Relaxed surfaces of Ti3Cu3O (Fd-3m)

Miller indices refer to the conventional cell with roughly a = 11.2 Å. A slab's termination, or an adsorbate's site, needn't be the most stable one. Unless it was free, the lattice is the bulk crystal's, which may come from another functional.

A (111) slab with N added as an adsorbate (24 Cu, 1 N, 8 O and 24 Ti atoms), relaxed in RPBE with the first 28 atoms held:
57
Lattice="8.0313 0 0 -4.0157 6.9553 0 0 0 26.3052" pbc="T T F"
Ti -0.58 1.983 6.317
Ti 4.596 1.983 6.317
Cu 2.008 3.478 6.281
Ti 2.008 6.466 6.317
O -2.008 3.534 6.402
O -3.967 6.927 6.402
O -0.049 6.927 6.402
Ti 2.008 0.524 6.946
Ti -0.55 4.955 6.946
Ti 4.566 4.955 6.946
Cu 0.695 2.72 8.353
Cu 3.321 2.72 8.353
Cu 2.008 4.994 8.353
Ti 4.496 0.277 8.58
Ti 7.551 0.277 8.58
Ti 6.023 2.923 8.58
Cu -2.008 5.796 8.936
Cu 2.008 1.159 9.772
O 6.023 1.159 9.772
Cu 0 4.637 9.772
Cu 4.016 4.637 9.772
Cu 2.008 3.478 10.621
Ti -0.523 2.017 11.018
Ti 4.538 2.017 11.018
Ti 2.008 6.4 11.018
Cu -2.008 4.223 11.148
Cu -3.371 6.583 11.148
Cu -0.645 6.583 11.148
Ti 2.008 1.76 12.684
Ti 0.52 4.337 12.684
Ti 3.496 4.337 12.684
O 0 2.319 13.045
O 4.015 2.319 13.045
Cu -2.008 5.796 13.049
O 2.008 5.796 13.045
Ti 4.534 0.3 13.44
Ti 7.512 0.3 13.44
Ti 6.023 2.879 13.44
Cu 2.008 0.396 14.973
Cu -0.661 5.018 14.973
Cu 4.676 5.018 14.973
Ti 0.502 2.608 15.095
Ti 3.513 2.608 15.095
Ti 2.008 5.216 15.095
Cu 6.023 1.159 15.454
O 2.008 3.478 16.16
Cu -2.008 3.499 16.356
Cu -3.998 6.945 16.356
Cu -0.018 6.945 16.356
Cu -2.008 5.796 17.25
Ti 2.008 1.81 17.557
Cu -0.71 1.908 17.635
Cu 4.726 1.908 17.635
Ti 0.563 4.312 17.557
Ti 3.452 4.312 17.557
Cu 2.008 6.616 17.635
N 2.008 3.478 18.57

A (111) slab with CH3 added as an adsorbate (1 C, 24 Cu, 3 H, 8 O and 24 Ti atoms), relaxed in RPBE with the first 28 atoms held:
60
Lattice="8.0313 0 0 -4.0157 6.9553 0 0 0 26.3052" pbc="T T F"
Cu -0.673 1.93 6.109
Cu 4.688 1.93 6.109
Cu 2.008 6.573 6.109
Ti 2.008 1.705 6.405
Ti 0.473 4.364 6.405
Ti 3.543 4.364 6.405
Cu -2.008 5.796 6.595
Cu -2.008 3.484 7.452
O 2.008 3.478 7.485
Cu -4.01 6.952 7.452
Cu -0.005 6.952 7.452
Cu 6.023 1.159 8.306
Ti 0.536 2.628 8.723
Ti 3.479 2.628 8.723
Ti 2.008 5.177 8.723
Cu 2.008 0.4 8.852
Cu -0.658 5.017 8.852
Cu 4.673 5.017 8.852
Ti 4.538 0.302 10.362
Ti 7.509 0.302 10.362
Ti 6.023 2.874 10.362
O 0 2.318 10.755
O 4.016 2.318 10.755
Cu -2.008 5.796 10.755
O 2.008 5.796 10.755
Ti 2.008 1.763 11.148
Ti 0.523 4.335 11.148
Ti 3.493 4.335 11.148
Cu -2.008 4.225 12.658
Cu -3.368 6.582 12.658
Cu -0.647 6.582 12.658
Ti -0.52 2.018 12.79
Ti 4.536 2.019 12.79
Ti 2.008 6.397 12.79
Cu 2.008 3.478 13.184
Cu 2.008 1.167 14.03
O 6.023 1.159 14.047
Cu 0.007 4.633 14.03
Cu 4.009 4.633 14.031
Cu -2.008 5.796 14.877
Ti 4.5 0.28 15.235
Ti 7.545 0.281 15.238
Ti 6.024 2.917 15.237
Cu 0.692 2.718 15.456
Cu 3.325 2.718 15.456
Cu 2.008 4.998 15.456
Ti 2.009 0.548 16.862
Ti -0.529 4.943 16.862
Ti 4.547 4.943 16.863
O -2.006 3.563 17.384
O -3.94 6.913 17.384
O -0.073 6.913 17.383
Ti -0.591 1.977 17.525
Ti 4.613 1.976 17.523
Cu 2.008 3.478 17.518
Ti 2.009 6.482 17.522
C 6.026 1.156 19.317
H 6.026 0.142 19.782
H 5.149 1.661 19.785
H 6.903 1.661 19.785

A (111) slab with CH3 added as an adsorbate (1 C, 24 Cu, 3 H, 8 O and 24 Ti atoms), relaxed in RPBE with the first 28 atoms held:
60
Lattice="8.0313 0 0 -4.0157 6.9553 0 0 0 26.3052" pbc="T T F"
Cu -0.673 1.93 6.109
Cu 4.688 1.93 6.109
Cu 2.008 6.573 6.109
Ti 2.008 1.705 6.405
Ti 0.473 4.364 6.405
Ti 3.543 4.364 6.405
Cu -2.008 5.796 6.595
Cu -2.008 3.484 7.452
O 2.008 3.478 7.485
Cu -4.01 6.952 7.452
Cu -0.005 6.952 7.452
Cu 6.023 1.159 8.306
Ti 0.536 2.628 8.723
Ti 3.479 2.628 8.723
Ti 2.008 5.177 8.723
Cu 2.008 0.4 8.852
Cu -0.658 5.017 8.852
Cu 4.673 5.017 8.852
Ti 4.538 0.302 10.362
Ti 7.509 0.302 10.362
Ti 6.023 2.874 10.362
O 0 2.318 10.755
O 4.016 2.318 10.755
Cu -2.008 5.796 10.755
O 2.008 5.796 10.755
Ti 2.008 1.763 11.148
Ti 0.523 4.335 11.148
Ti 3.493 4.335 11.148
Cu -2.007 4.229 12.661
Cu -3.365 6.58 12.661
Cu -0.651 6.58 12.661
Ti -0.518 2.019 12.781
Ti 4.533 2.02 12.782
Ti 2.008 6.394 12.782
Cu 2.008 3.478 13.177
Cu 2.008 1.161 14.048
O 6.024 1.159 14.03
Cu 0 4.636 14.048
Cu 4.016 4.636 14.047
Cu -2.008 5.797 14.911
Ti 4.493 0.276 15.212
Ti 7.554 0.276 15.214
Ti 6.024 2.925 15.214
Cu 0.705 2.726 15.45
Cu 3.312 2.725 15.449
Cu 2.008 4.985 15.446
Ti 2.008 0.478 16.971
Ti -0.591 4.978 16.971
Ti 4.607 4.978 16.971
O 4.062 0.026 17.359
O 7.986 0.026 17.36
O 6.024 3.425 17.36
Ti -0.557 1.997 17.47
Ti 4.573 1.997 17.469
Cu 2.011 3.484 17.528
Ti 2.008 6.439 17.469
C -2.008 5.797 18.694
H -2.893 5.286 19.144
H -1.122 5.287 19.143
H -2.008 6.819 19.144

A (110) slab (36 Cu, 12 O and 36 Ti atoms, net moment 20.2 μB), relaxed in r2SCAN with the first 28 atoms held:
84
Lattice="7.896 0 0 0 11.1666 0 0 0 25.222" pbc="T T F"
O 0 0 11.298
O 3.948 0 11.298
Ti 1.974 0.682 11.298
Cu 0.652 3.253 11.298
Cu 3.296 3.253 11.298
Ti 5.922 3.473 11.298
Cu 0 5.583 11.298
Cu 3.948 5.583 11.298
Ti 1.974 7.693 11.298
Cu 4.6 7.914 11.298
Cu 7.244 7.914 11.298
Ti 5.922 10.485 11.298
Cu 1.974 5.122 12.62
Cu 5.922 6.044 12.62
Ti 4.453 1.396 12.767
Ti 7.391 1.396 12.767
Ti 0.505 9.771 12.767
Ti 3.443 9.771 12.767
Cu 1.974 2.792 13.272
O 5.922 2.792 13.272
O 1.974 8.375 13.272
Cu 5.922 8.375 13.272
Ti 4.453 4.187 13.777
Ti 7.391 4.187 13.777
Ti 0.505 6.979 13.777
Ti 3.443 6.979 13.777
Cu 1.974 0.461 13.924
Cu 5.922 10.706 13.924
Cu 0.704 2.305 7.393
Cu 3.244 2.305 7.393
Ti 1.974 5 7.421
Ti 5.922 6.167 7.421
Cu 4.652 8.862 7.393
Cu 7.192 8.862 7.393
Cu 0 0 7.46
Cu 3.948 0 7.46
Ti 5.922 1.976 7.478
O 0 5.583 7.454
O 3.948 5.583 7.454
Ti 1.974 9.191 7.478
Cu 1.974 0.501 8.674
Cu 5.922 10.666 8.674
Ti 4.431 4.167 8.791
Ti 7.413 4.167 8.791
Ti 0.483 7 8.791
Ti 3.465 7 8.791
Cu 1.974 2.841 9.332
Cu 5.922 8.326 9.332
O 5.922 2.813 9.357
O 1.974 8.353 9.357
Ti 4.463 1.401 9.827
Ti 7.381 1.401 9.827
Ti 0.515 9.766 9.827
Ti 3.433 9.766 9.827
Cu 1.974 5.154 9.988
Cu 5.922 6.012 9.988
Cu 0 0 15.198
Cu 3.948 0 15.198
Cu 0.666 2.34 15.237
Cu 3.282 2.34 15.237
Cu 4.614 8.827 15.237
Cu 7.23 8.827 15.237
Ti 5.922 2.032 15.258
Ti 1.974 4.865 15.28
O 0 5.583 15.252
O 3.948 5.583 15.252
Ti 5.922 6.302 15.28
Ti 1.974 9.135 15.258
Cu 1.974 0.461 16.608
Cu 5.922 10.706 16.608
Ti 4.509 4.184 16.691
Ti 7.335 4.184 16.691
Ti 0.561 6.982 16.691
Ti 3.387 6.982 16.691
Cu 1.974 2.78 17.259
O 5.922 2.762 17.319
O 1.974 8.405 17.319
Cu 5.922 8.387 17.259
Ti 4.318 1.397 17.472
Ti 7.526 1.397 17.472
Ti 0.37 9.77 17.472
Ti 3.578 9.77 17.472
Cu 1.974 5.031 17.784
Cu 5.922 6.136 17.784

A (211) slab (60 Cu, 20 O and 60 Ti atoms, net moment 34.7 μB), relaxed in r2SCAN with the first 52 atoms held:
140
Lattice="7.896 0 0 0 19.3412 0 0 0 26.0969" pbc="T T F"
Ti 4.453 1.218 11.061
Ti 7.391 1.218 11.061
Cu 4.6 7.793 11.146
Cu 7.244 7.793 11.146
Ti 4.453 15.724 11.061
Ti 7.391 15.724 11.061
Cu 1.974 14.24 11.156
Ti 1.974 2.83 11.326
Ti 1.974 7.665 11.326
Cu 1.974 0 11.909
O 5.922 0 11.909
Cu 5.922 5.634 11.909
O 1.974 9.671 11.909
Cu 5.922 9.671 11.909
Cu 5.922 13.707 11.909
Ti 1.974 11.676 12.492
Ti 1.974 16.511 12.492
Cu 1.974 5.101 12.662
Cu 4.6 11.549 12.672
Cu 7.244 11.549 12.672
Ti 4.453 3.617 12.757
Ti 7.391 3.617 12.757
Ti 4.453 18.123 12.757
Ti 7.391 18.123 12.757
Cu 0 6.447 13.048
Cu 3.948 6.447 13.048
O 0 16.118 13.048
O 3.948 16.118 13.048
Ti 0.505 9.277 13.34
Ti 3.443 9.277 13.34
Ti 0.505 14.112 13.34
Ti 3.443 14.112 13.34
Cu 0.652 1.346 13.425
Cu 3.296 1.346 13.425
Cu 5.922 7.793 13.435
Ti 5.922 1.218 13.605
Ti 5.922 15.724 13.605
Cu 1.974 3.224 14.188
O 5.922 3.224 14.188
Cu 1.974 7.26 14.188
O 1.974 12.894 14.188
Cu 5.922 12.894 14.188
Cu 1.974 18.528 14.188
Ti 5.922 5.229 14.771
Ti 5.922 10.064 14.771
Cu 5.922 17.996 14.941
Cu 0.652 5.101 14.951
Cu 3.296 5.101 14.951
Ti 0.505 11.676 15.036
Ti 3.443 11.676 15.036
Ti 0.505 16.511 15.036
Ti 3.443 16.511 15.036
Cu 5.922 18.495 7.523
O 1.974 3.346 7.577
Cu 5.922 3.287 7.652
Ti 1.974 5.196 8.067
Cu 4.632 5.219 8.189
Cu 7.212 5.219 8.189
Ti 1.974 9.843 8.242
Cu 1.974 18.065 8.25
O 4.018 9.601 8.414
O 7.826 9.601 8.414
Ti 4.303 11.695 8.39
Ti 7.541 11.695 8.39
Ti 4.317 16.569 8.372
Ti 7.527 16.569 8.372
Cu 3.973 0.045 8.576
Cu 7.871 0.045 8.576
Ti 0.536 2.838 8.754
Ti 3.412 2.838 8.754
Cu 5.922 1.319 8.877
Ti 0.481 7.657 8.856
Ti 3.467 7.657 8.856
Cu 0.703 14.18 8.861
Cu 3.245 14.18 8.861
Ti 5.922 9.333 9.092
Ti 5.922 13.956 9.203
Cu 5.922 6.665 9.505
Cu 1.974 12.1 9.519
Cu 1.974 0.819 9.643
O 1.974 6.466 9.645
Cu 1.974 16.105 9.634
O 5.922 16.06 9.588
Ti 5.922 3.595 10.226
Ti 5.922 18.098 10.173
Cu 5.922 11.544 10.399
Cu 0.663 17.994 10.425
Cu 3.285 17.994 10.425
Ti 0.49 5.233 10.486
Ti 3.458 5.233 10.486
Ti 0.454 10.104 10.515
Ti 3.494 10.104 10.515
O 0.004 3.217 10.739
O 3.944 3.217 10.739
Cu 0.029 12.896 10.803
Cu 3.919 12.896 10.803
O 3.951 9.664 15.311
O 7.893 9.664 15.311
Cu 0.015 19.319 15.344
Cu 3.933 19.319 15.344
Ti 4.399 2.834 15.562
Ti 7.445 2.834 15.562
Ti 4.441 7.655 15.603
Ti 7.403 7.655 15.603
Cu 1.974 1.358 15.669
Cu 4.613 14.243 15.673
Cu 7.231 14.243 15.673
Ti 1.974 9.294 15.859
Ti 1.974 14.118 15.951
Cu 5.922 0.863 16.41
O 5.922 6.417 16.442
Cu 5.922 12.074 16.483
Cu 5.922 16.149 16.472
O 1.974 16.155 16.493
Cu 1.974 6.278 16.604
Ti 1.974 3.554 16.98
Ti 1.974 18.151 17.121
Ti 4.442 5.218 17.26
Ti 7.402 5.218 17.26
Ti 4.439 10.081 17.279
Ti 7.405 10.081 17.279
Cu 1.974 11.438 17.272
Cu 4.668 18.087 17.281
Cu 7.176 18.087 17.281
Cu 0.052 12.831 17.516
Cu 3.896 12.831 17.516
O 0.05 3.262 17.677
O 3.898 3.262 17.677
Ti 0.344 15.693 17.709
Ti 3.604 15.693 17.709
Ti 0.488 1.243 17.812
Ti 3.46 1.243 17.812
Cu 5.922 14.16 17.831
Ti 5.922 2.96 17.923
Cu 0.709 7.812 17.891
Cu 3.239 7.812 17.891
Ti 5.922 7.649 18.05
O 1.974 0.232 18.462
Cu 1.974 13.756 18.559
Cu 5.922 0.416 18.723

A (511) slab (60 Cu, 20 O and 60 Ti atoms, net moment 24.7 μB), relaxed in r2SCAN with the first 40 atoms held:
140
Lattice="7.896 0 0 -3.948 20.5144 0 0 0 25.4451" pbc="T T F"
Ti 1.974 16.901 10.992
Ti 0.505 10.151 11.242
Ti 3.443 10.151 11.242
Cu -1.974 14.063 11.377
O 1.974 6.458 11.648
Cu 5.922 6.458 11.648
O 0 16.715 11.648
O 3.948 16.715 11.648
Cu 1.974 19.368 11.919
Ti 0.505 2.765 12.054
Ti 3.443 2.765 12.054
Ti -1.974 16.53 12.304
Cu 5.922 1.398 12.639
Cu -0.652 8.232 12.629
Cu 4.6 8.232 12.629
Ti 1.974 12.342 12.604
Ti 0.505 14.922 12.591
Ti 3.443 14.922 12.591
Cu 0 0 12.723
Cu 3.948 0 12.723
Cu -1.974 10.257 12.723
O 1.974 10.257 12.723
Ti 1.974 8.172 12.841
Cu -0.652 12.282 12.816
Cu 4.6 12.282 12.816
Cu -1.974 19.117 12.806
Ti 0.505 5.593 12.854
Ti 3.443 5.593 12.854
Ti 5.922 3.985 13.141
Ti 0.505 17.749 13.391
Ti 3.443 17.749 13.391
Cu 1.974 1.147 13.526
O 0 3.799 13.797
O 3.948 3.799 13.797
Cu -1.974 14.056 13.797
O 1.974 14.056 13.797
Cu 5.922 6.451 14.068
Ti 0.505 10.363 14.203
Ti 3.443 10.363 14.203
Ti 1.974 3.613 14.453
O -0.185 1.302 7.619
O 4.133 1.302 7.619
Cu 1.974 4.353 7.803
Ti -0.506 8.145 7.859
Ti 4.454 8.145 7.859
Ti 5.922 1.352 8.256
Cu 1.974 6.844 8.26
Ti -3.382 20.206 8.346
Ti -0.566 20.206 8.346
Cu 0.724 13.501 8.392
Cu 3.224 13.501 8.392
Cu 0.024 5.438 8.496
Cu 3.924 5.438 8.496
O -1.974 15.535 8.533
Cu 1.974 15.647 8.527
Ti -1.974 17.516 8.529
Cu 5.922 4.008 8.621
Ti -0.488 10.978 8.588
Ti 4.436 10.978 8.588
Cu 0.69 17.695 8.569
Cu 3.258 17.695 8.569
Ti -1.974 13.547 8.774
Ti 0.548 2.517 8.983
Ti 3.4 2.517 8.983
Ti 1.974 9.294 9.003
Cu 5.922 6.496 9.221
Cu 1.974 19.489 9.402
O -0.028 9.161 9.546
O 3.976 9.161 9.546
Cu 1.974 11.76 9.639
O -1.974 19.319 9.556
Ti -0.444 15.637 9.881
Ti 4.392 15.637 9.881
Ti 5.922 8.953 10.183
Ti 0.483 7.325 10.432
Ti 3.465 7.325 10.432
Cu 4.584 0.639 10.528
Cu 7.26 0.639 10.528
O 1.974 2.662 10.542
Ti 1.974 4.741 10.45
Cu 1.974 14.283 10.5
Cu 5.922 2.651 10.583
Cu 0.015 12.887 10.599
Cu 3.933 12.887 10.599
Ti 1.974 0.58 10.683
Cu -0.649 4.674 10.681
Cu 4.597 4.674 10.681
Cu -1.974 11.528 10.651
Ti -3.487 18.529 10.734
Ti -0.461 18.529 10.734
Ti 4.424 1.982 14.73
Ti 7.42 1.982 14.73
Ti 1.974 19.941 14.725
Cu 5.922 9.005 14.761
Cu -0.657 15.822 14.771
Cu 4.605 15.822 14.771
Cu -1.974 17.837 14.841
Cu 1.974 6.241 14.917
Cu -0.019 7.613 14.879
Cu 3.967 7.613 14.879
O 1.974 17.879 14.891
Cu -3.293 19.87 14.936
Cu -0.655 19.87 14.936
Ti 0.479 13.213 15.025
Ti 3.469 13.213 15.025
Ti 1.974 15.795 15.016
Ti -1.974 11.548 15.278
Ti -0.44 4.897 15.552
Ti 4.388 4.897 15.552
Cu 1.974 8.76 15.635
O 5.922 1.165 15.928
O -0.012 11.35 15.913
O 3.96 11.35 15.913
Cu 1.974 1.057 16.042
Cu -1.974 14.028 16.24
Ti 0.404 17.908 16.296
Ti 3.544 17.908 16.296
Ti 1.974 11.275 16.455
Ti 5.922 6.961 16.768
Cu 0.699 2.851 16.882
Cu 3.249 2.851 16.882
Ti 5.922 3.007 16.925
Cu 1.974 4.909 16.905
O 5.922 4.99 16.919
Ti -0.525 9.571 16.939
Ti 4.473 9.571 16.939
Cu -1.974 16.534 16.897
Cu 0.03 15.111 16.98
Cu 3.918 15.111 16.98
Ti 4.416 0.319 17.051
Ti 7.428 0.319 17.051
Cu 0.768 7.071 17.073
Cu 3.18 7.071 17.073
Cu 1.974 13.723 17.18
Ti -1.974 19.188 17.196
Ti -0.474 12.391 17.595
Ti 4.422 12.391 17.595
Cu 1.974 16.285 17.66
O 5.922 8.644 17.764
Cu 1.974 9.188 17.977

A (211) slab (60 Cu, 20 O and 60 Ti atoms, net moment 33.3 μB), relaxed in r2SCAN with the first 47 atoms held:
140
Lattice="7.896 0 0 0 19.3412 0 0 0 25.5139" pbc="T T F"
O 0 3.224 10.769
O 3.948 3.224 10.769
Cu 0 12.894 10.769
Cu 3.948 12.894 10.769
Ti 4.453 1.218 11.061
Ti 7.391 1.218 11.061
Cu 4.6 7.793 11.146
Cu 7.244 7.793 11.146
Ti 4.453 15.724 11.061
Ti 7.391 15.724 11.061
Cu 1.974 14.24 11.156
Ti 1.974 2.83 11.326
Ti 1.974 7.665 11.326
Cu 1.974 0 11.909
O 5.922 0 11.909
Cu 5.922 5.634 11.909
O 1.974 9.671 11.909
Cu 5.922 9.671 11.909
Cu 5.922 13.707 11.909
Ti 1.974 11.676 12.492
Ti 1.974 16.511 12.492
Cu 1.974 5.101 12.662
Cu 4.6 11.549 12.672
Cu 7.244 11.549 12.672
Ti 4.453 3.617 12.757
Ti 7.391 3.617 12.757
Ti 4.453 18.123 12.757
Ti 7.391 18.123 12.757
Cu 0 6.447 13.048
Cu 3.948 6.447 13.048
O 0 16.118 13.048
O 3.948 16.118 13.048
Ti 0.505 9.277 13.34
Ti 3.443 9.277 13.34
Ti 0.505 14.112 13.34
Ti 3.443 14.112 13.34
Cu 0.652 1.346 13.425
Cu 3.296 1.346 13.425
Cu 5.922 7.793 13.435
Ti 5.922 1.218 13.605
Ti 5.922 15.724 13.605
Cu 1.974 3.224 14.188
O 5.922 3.224 14.188
Cu 1.974 7.26 14.188
O 1.974 12.894 14.188
Cu 5.922 12.894 14.188
Cu 1.974 18.528 14.188
Cu 5.922 7.163 7.43
Cu 1.974 12.505 7.374
Cu 5.922 18.473 7.541
O 1.974 3.341 7.592
O 5.922 12.693 7.621
Cu 5.922 3.315 7.663
Ti 1.974 5.197 8.051
Cu 4.582 5.232 8.114
Cu 7.262 5.232 8.114
Ti 1.974 9.973 8.174
Ti 4.443 11.684 8.282
Ti 7.401 11.684 8.282
Cu 1.974 18.065 8.264
O 3.965 9.694 8.435
O 7.879 9.694 8.435
Ti 4.297 16.543 8.386
Ti 7.547 16.543 8.386
Cu 3.977 0.045 8.587
Cu 7.867 0.045 8.587
Ti 0.529 2.858 8.765
Ti 3.419 2.858 8.765
Ti 0.47 7.712 8.813
Ti 3.478 7.712 8.813
Cu 0.715 14.151 8.83
Cu 3.233 14.151 8.83
Cu 5.922 1.335 8.883
Ti 5.922 14.089 8.988
Ti 5.922 9.329 9.05
Cu 1.974 0.823 9.648
O 1.974 6.499 9.61
Cu 1.974 16.083 9.628
O 5.922 16.08 9.611
Cu 5.922 6.466 9.667
Cu 1.974 12.041 9.687
Ti 5.922 3.602 10.232
Ti 5.922 18.112 10.156
Cu 5.922 11.535 10.416
Cu 0.668 17.986 10.43
Cu 3.28 17.986 10.43
Ti 0.503 5.242 10.471
Ti 3.445 5.242 10.471
Ti 0.445 10.069 10.536
Ti 3.503 10.069 10.536
Ti 5.922 5.214 14.781
Ti 5.922 10.085 14.773
Cu 0.66 5.113 14.944
Cu 3.288 5.113 14.944
Cu 5.922 17.992 14.945
Ti 0.523 11.658 15.044
Ti 3.425 11.658 15.044
Ti 0.497 16.558 15.08
Ti 3.451 16.558 15.08
Cu 3.98 0.009 15.297
Cu 7.864 0.009 15.297
O 3.952 9.667 15.317
O 7.892 9.667 15.317
Ti 4.397 2.807 15.579
Ti 7.447 2.807 15.579
Ti 4.447 7.669 15.591
Ti 7.397 7.669 15.591
Cu 1.974 1.359 15.702
Cu 4.61 14.247 15.676
Cu 7.234 14.247 15.676
Ti 1.974 14.17 15.849
Ti 1.974 9.265 15.864
O 5.922 6.448 16.433
Cu 5.922 12.108 16.527
Cu 5.922 16.131 16.485
O 1.974 16.159 16.549
Cu 5.922 0.807 16.589
Cu 1.974 6.296 16.602
Ti 1.974 18.285 16.915
Ti 1.974 3.597 16.991
Cu 4.649 18.064 17.242
Cu 7.195 18.064 17.242
Ti 4.422 5.286 17.257
Ti 7.422 5.286 17.257
Ti 4.446 10.099 17.281
Ti 7.398 10.099 17.281
Cu 1.974 11.377 17.261
Cu 0.177 12.911 17.491
Cu 3.771 12.911 17.491
Ti 0.349 1.229 17.705
Ti 3.599 1.229 17.705
O 0.074 3.328 17.676
O 3.874 3.328 17.676
Ti 0.367 15.671 17.728
Ti 3.581 15.671 17.728
Ti 5.922 3.095 17.841
Cu 5.922 14.144 17.842
Cu 0.71 7.835 17.891
Cu 3.238 7.835 17.891
Ti 5.922 7.686 18.049

A (311) slab (48 Cu, 16 O and 48 Ti atoms, net moment 24.8 μB), relaxed in r2SCAN with the first 53 atoms held:
112
Lattice="7.896 0 0 -3.948 13.094 0 0 0 29.1482" pbc="T T F"
Cu 1.974 0.595 11.698
O 5.922 0.595 11.698
Cu 0 7.142 11.698
Cu 3.948 7.142 11.698
Cu -1.974 8.535 11.844
Ti -0.505 4.305 11.903
Ti 4.453 4.305 11.903
Cu 1.974 8.141 12.678
Ti 0.505 12.637 12.745
Ti 3.443 12.637 12.745
Ti -1.974 11.004 12.764
Cu 0.652 2.184 12.956
Cu 3.296 2.184 12.956
Ti 5.922 2.09 13.156
Cu 1.974 4.166 13.381
O 5.922 4.166 13.381
O 0 10.713 13.381
O 3.948 10.713 13.381
Ti 5.922 6.243 13.606
Cu 0.652 6.148 13.806
Cu 3.296 6.148 13.806
Ti -0.505 8.789 14.017
Ti 4.453 8.789 14.017
Ti 1.974 10.423 13.998
Cu 1.974 0.191 14.084
Ti -0.505 4.028 14.859
Ti 4.453 4.028 14.859
Cu 1.974 12.892 14.918
Cu 0 1.19 15.064
Cu 3.948 1.19 15.064
O -1.974 7.737 15.064
Cu 1.974 7.737 15.064
Cu 1.974 2.583 15.211
Ti -3.443 11.447 15.27
Ti -0.505 11.447 15.27
Cu 5.922 2.19 16.045
Ti 1.974 5.052 16.131
Ti -0.505 6.686 16.112
Ti 4.453 6.686 16.112
Cu 0.652 9.326 16.323
Cu 3.296 9.326 16.323
Ti -1.974 9.232 16.523
O 0 4.761 16.748
O 3.948 4.761 16.748
O -1.974 11.308 16.748
Cu 1.974 11.308 16.748
Ti 1.974 0.291 16.973
Cu 4.6 0.197 17.173
Cu 7.244 0.197 17.173
Ti 0.505 2.837 17.384
Ti 3.443 2.837 17.384
Ti 5.922 4.471 17.365
Cu 1.974 7.333 17.451
Cu 1.974 12.145 7.513
Ti 0.483 2.866 8.219
Ti 3.465 2.866 8.219
Cu -1.974 11.824 8.329
Cu 3.993 0.107 8.405
Cu 7.851 0.107 8.405
Cu 5.922 1.518 8.405
Ti 0.363 10.38 8.68
Ti 3.585 10.38 8.68
Cu 1.974 1.035 9.3
Ti 0.425 5.549 9.42
Ti 3.523 5.549 9.42
Ti 5.922 3.798 9.562
Cu -0.691 8.083 9.567
Cu 4.639 8.083 9.567
Ti 1.974 7.953 9.963
Cu -1.974 10.107 10.014
O 1.974 10.074 9.954
O 0.029 3.585 10.056
O 3.919 3.585 10.056
Ti 1.974 12.183 10.176
Cu -3.289 12.112 10.464
Cu -0.659 12.112 10.464
Ti 1.974 3.312 10.638
Cu 5.922 6.167 10.574
Ti -0.49 1.646 10.654
Ti 4.438 1.646 10.654
Cu 1.974 5.745 11.542
Ti 0.5 9.95 11.457
Ti 3.448 9.95 11.457
Cu -1.974 6.975 18.244
Ti -0.454 11.169 18.177
Ti 4.402 11.169 18.177
Cu 0.015 8.323 18.426
Cu 3.933 8.323 18.426
O 1.974 1.778 18.46
Cu 1.974 9.718 18.513
Cu 5.922 1.6 18.598
Ti 0.466 5.539 18.678
Ti 3.482 5.539 18.678
Cu -1.974 9.368 19.329
Ti 0.502 0.705 19.427
Ti 3.446 0.705 19.427
Ti 1.974 12.101 19.464
Cu -0.695 3.283 19.631
Cu 4.643 3.283 19.631
Ti 1.974 3.403 19.759
Cu 5.922 5.31 19.971
O 1.974 5.378 20.045
Ti 1.974 7.393 20.241
O 0.047 11.933 20.183
O 3.901 11.933 20.183
Cu -0.764 7.413 20.48
Cu 4.712 7.413 20.48
Ti -1.974 11.68 20.486
Ti 0.508 9.94 20.636
Ti 3.44 9.94 20.636
O 1.974 8.991 21.431
Cu -1.974 9.29 21.689
